Relaxed structures from a DFT study of CH3N(CH2)CH2 adsorbed on Cu(111)

They can include metastable forms and reference structures, such as a clean host or a free molecule. Learned potentials proposed many of the starting structures, and made any amorphous part.

A slab (C3Cu64H7N), relaxed in rev-vdW-DF2 with the first 32 atoms held:
75
Lattice="10.2041 0 0 -5.102 8.837 0 0 0 22.5" pbc="T T F"
Cu 1.276 0.736 6
Cu 3.826 0.736 6
Cu 6.378 0.736 6
Cu 8.929 0.736 6
Cu 0 2.946 6
Cu 2.551 2.946 6
Cu 5.102 2.946 6
Cu 7.653 2.946 6
Cu -1.276 5.155 6
Cu 1.275 5.155 6
Cu 3.826 5.155 6
Cu 6.378 5.155 6
Cu -2.551 7.364 6
Cu 0 7.364 6
Cu 2.551 7.364 6
Cu 5.102 7.364 6
Cu 0 0 8.083
Cu 2.551 0 8.083
Cu 5.102 0 8.083
Cu 7.653 0 8.083
Cu -1.276 2.209 8.083
Cu 1.275 2.209 8.083
Cu 3.826 2.209 8.083
Cu 6.378 2.209 8.083
Cu -2.551 4.418 8.083
Cu 0 4.418 8.083
Cu 2.551 4.418 8.083
Cu 5.102 4.418 8.083
Cu -3.827 6.628 8.083
Cu -1.276 6.628 8.083
Cu 1.276 6.628 8.083
Cu 3.826 6.628 8.083
Cu -0.033 1.492 10.147
Cu 2.523 1.49 10.145
Cu 7.617 1.492 10.132
Cu -1.31 3.704 10.132
Cu 1.245 3.703 10.141
Cu -0.037 5.91 10.145
Cu 2.518 5.91 10.14
Cu -3.855 8.117 10.145
Cu -1.303 8.117 10.143
Cu 1.241 8.124 10.145
Cu 3.793 8.117 10.141
Cu 5.07 1.506 10.164
Cu 3.808 3.689 10.162
Cu 6.317 3.718 10.229
Cu -2.596 5.904 10.164
Cu 5.087 5.904 10.162
Cu 3.777 0.735 12.202
Cu 6.348 0.744 12.199
Cu 1.234 0.761 12.214
Cu 8.893 0.753 12.206
Cu 7.652 2.947 12.153
Cu -0.032 2.969 12.206
Cu 2.489 2.958 12.188
Cu -1.296 5.177 12.198
Cu 1.238 5.179 12.209
Cu 3.775 5.185 12.158
Cu -2.574 7.41 12.202
Cu -0.033 7.384 12.21
Cu 2.512 7.386 12.209
Cu 5.061 7.413 12.187
Cu 5.025 2.905 12.368
Cu 6.377 5.245 12.367
H 7.735 2.913 14.305
C 4.874 3.163 14.491
C 6.085 5.253 14.491
H 3.928 3.707 14.578
H 5.142 5.804 14.579
N 5.97 3.924 14.885
H -3.272 5.768 14.949
H 4.848 2.172 14.952
C 7.185 3.22 15.233
H 6.945 2.313 15.8
H 7.845 3.875 15.815

A slab (C3Cu64H7N), relaxed in rev-vdW-DF2 with the first 32 atoms held:
75
Lattice="10.2041 0 0 -5.102 8.837 0 0 0 22.5" pbc="T T F"
Cu 1.276 0.736 6
Cu 3.826 0.736 6
Cu 6.378 0.736 6
Cu 8.929 0.736 6
Cu 0 2.946 6
Cu 2.551 2.946 6
Cu 5.102 2.946 6
Cu 7.653 2.946 6
Cu -1.276 5.155 6
Cu 1.275 5.155 6
Cu 3.826 5.155 6
Cu 6.378 5.155 6
Cu -2.551 7.364 6
Cu 0 7.364 6
Cu 2.551 7.364 6
Cu 5.102 7.364 6
Cu 0 0 8.083
Cu 2.551 0 8.083
Cu 5.102 0 8.083
Cu 7.653 0 8.083
Cu -1.276 2.209 8.083
Cu 1.275 2.209 8.083
Cu 3.826 2.209 8.083
Cu 6.378 2.209 8.083
Cu -2.551 4.418 8.083
Cu 0 4.418 8.083
Cu 2.551 4.418 8.083
Cu 5.102 4.418 8.083
Cu -3.827 6.628 8.083
Cu -1.276 6.628 8.083
Cu 1.276 6.628 8.083
Cu 3.826 6.628 8.083
Cu -0.035 1.485 10.144
Cu 2.523 1.486 10.145
Cu 5.073 1.5 10.148
Cu 7.62 1.487 10.139
Cu -1.308 3.7 10.138
Cu 1.245 3.703 10.142
Cu 3.792 3.704 10.144
Cu -0.03 5.912 10.138
Cu -3.868 8.114 10.15
Cu -1.308 8.113 10.141
Cu 1.25 8.116 10.143
Cu 6.337 3.724 10.174
Cu -2.608 5.903 10.171
Cu 2.545 5.894 10.167
Cu 5.067 5.91 10.21
Cu 3.819 8.102 10.167
Cu 1.236 0.788 12.193
Cu 3.791 0.754 12.202
Cu 6.341 0.756 12.209
Cu 8.88 0.772 12.204
Cu 2.476 2.943 12.189
Cu 5.04 2.933 12.194
Cu 7.628 2.949 12.19
Cu -0.046 2.969 12.212
Cu -1.29 5.174 12.191
Cu 1.217 5.175 12.203
Cu -2.56 7.421 12.179
Cu -0.032 7.386 12.209
Cu 2.508 7.385 12.19
Cu 3.748 5.105 12.3
Cu 6.393 5.159 12.3
Cu 5.09 7.442 12.315
C 4.513 4.755 14.154
N 5.789 5.466 14.24
C 5.615 6.92 14.199
H 4.654 3.715 14.483
H -3.677 7.407 14.568
H 3.739 5.226 14.789
H 4.753 7.24 14.813
H 6.826 3.915 15.225
C 6.667 4.997 15.331
H -2.565 5.504 15.253
H 6.207 5.215 16.312

A slab (C3Cu64H7N), relaxed in rev-vdW-DF2 with the first 32 atoms held:
75
Lattice="10.2041 0 0 -5.102 8.837 0 0 0 22.5" pbc="T T F"
Cu 1.276 0.736 6
Cu 3.826 0.736 6
Cu 6.378 0.736 6
Cu 8.929 0.736 6
Cu 0 2.946 6
Cu 2.551 2.946 6
Cu 5.102 2.946 6
Cu 7.653 2.946 6
Cu -1.276 5.155 6
Cu 1.275 5.155 6
Cu 3.826 5.155 6
Cu 6.378 5.155 6
Cu -2.551 7.364 6
Cu 0 7.364 6
Cu 2.551 7.364 6
Cu 5.102 7.364 6
Cu 0 0 8.083
Cu 2.551 0 8.083
Cu 5.102 0 8.083
Cu 7.653 0 8.083
Cu -1.276 2.209 8.083
Cu 1.275 2.209 8.083
Cu 3.826 2.209 8.083
Cu 6.378 2.209 8.083
Cu -2.551 4.418 8.083
Cu 0 4.418 8.083
Cu 2.551 4.418 8.083
Cu 5.102 4.418 8.083
Cu -3.827 6.628 8.083
Cu -1.276 6.628 8.083
Cu 1.276 6.628 8.083
Cu 3.826 6.628 8.083
Cu -0.034 1.494 10.141
Cu 2.519 1.489 10.144
Cu 5.074 1.494 10.141
Cu 7.622 1.492 10.139
Cu 1.244 3.705 10.141
Cu 3.796 3.706 10.143
Cu 2.521 5.917 10.142
Cu -3.861 8.116 10.132
Cu -1.303 8.117 10.133
Cu 1.241 8.116 10.145
Cu 3.797 8.118 10.144
Cu -1.303 3.724 10.163
Cu 6.341 3.72 10.162
Cu -2.585 5.879 10.234
Cu -0.05 5.905 10.165
Cu 5.09 5.904 10.165
Cu 1.234 0.768 12.206
Cu 3.792 0.769 12.204
Cu 6.341 0.763 12.208
Cu 8.891 0.762 12.209
Cu -0.019 2.955 12.184
Cu 2.515 2.966 12.21
Cu 5.046 2.954 12.186
Cu 7.616 2.953 12.156
Cu 1.264 5.182 12.197
Cu 3.764 5.181 12.2
Cu -2.588 7.434 12.154
Cu -0.03 7.407 12.199
Cu 2.513 7.396 12.209
Cu 5.059 7.404 12.197
Cu -1.237 5.18 12.381
Cu 6.268 5.177 12.382
H -2.621 7.55 14.313
C 6.408 4.934 14.508
C -1.38 4.969 14.506
H 6.42 3.842 14.594
H -1.36 3.878 14.596
N -2.596 5.519 14.9
H 5.533 5.395 14.97
H -0.518 5.457 14.967
C -2.616 6.924 15.243
H -3.522 7.16 15.813
H -1.72 7.184 15.82

A slab (C3Cu64H7N), relaxed in rev-vdW-DF2 with the first 32 atoms held:
75
Lattice="10.2041 0 0 -5.102 8.837 0 0 0 22.5" pbc="T T F"
Cu 1.276 0.736 6
Cu 3.826 0.736 6
Cu 6.378 0.736 6
Cu 8.929 0.736 6
Cu 0 2.946 6
Cu 2.551 2.946 6
Cu 5.102 2.946 6
Cu 7.653 2.946 6
Cu -1.276 5.155 6
Cu 1.275 5.155 6
Cu 3.826 5.155 6
Cu 6.378 5.155 6
Cu -2.551 7.364 6
Cu 0 7.364 6
Cu 2.551 7.364 6
Cu 5.102 7.364 6
Cu 0 0 8.083
Cu 2.551 0 8.083
Cu 5.102 0 8.083
Cu 7.653 0 8.083
Cu -1.276 2.209 8.083
Cu 1.275 2.209 8.083
Cu 3.826 2.209 8.083
Cu 6.378 2.209 8.083
Cu -2.551 4.418 8.083
Cu 0 4.418 8.083
Cu 2.551 4.418 8.083
Cu 5.102 4.418 8.083
Cu -3.827 6.628 8.083
Cu -1.276 6.628 8.083
Cu 1.276 6.628 8.083
Cu 3.826 6.628 8.083
Cu -0.029 1.492 10.138
Cu 2.522 1.49 10.136
Cu 5.076 1.482 10.146
Cu 7.621 1.481 10.147
Cu 6.348 3.695 10.145
Cu -2.573 5.914 10.133
Cu 5.07 5.917 10.134
Cu -3.858 8.125 10.136
Cu -1.305 3.702 10.151
Cu 1.245 3.721 10.175
Cu 3.799 3.706 10.15
Cu -0.013 5.91 10.177
Cu 2.506 5.912 10.173
Cu -1.279 8.109 10.155
Cu 1.246 8.091 10.209
Cu 3.776 8.116 10.158
Cu 1.242 0.767 12.206
Cu 3.787 0.771 12.197
Cu 6.345 0.769 12.198
Cu 8.903 0.778 12.197
Cu -0.049 2.949 12.201
Cu 2.53 2.944 12.194
Cu 5.074 2.962 12.217
Cu 7.614 2.965 12.217
Cu -1.353 5.163 12.186
Cu 3.833 5.167 12.184
Cu 6.345 5.173 12.2
Cu -2.616 7.396 12.185
Cu 5.1 7.401 12.187
Cu 1.244 5.116 12.287
Cu -0.105 7.39 12.317
Cu 2.598 7.39 12.309
N 1.239 5.794 14.226
C 0.033 6.635 14.181
C 2.459 6.608 14.167
H -0.829 6.047 14.528
H 3.312 6.006 14.512
H 0.142 7.528 14.826
H 2.378 7.509 14.805
H 0.336 4.184 15.248
H 2.121 4.172 15.247
C 1.233 4.814 15.33
H 1.236 5.334 16.306
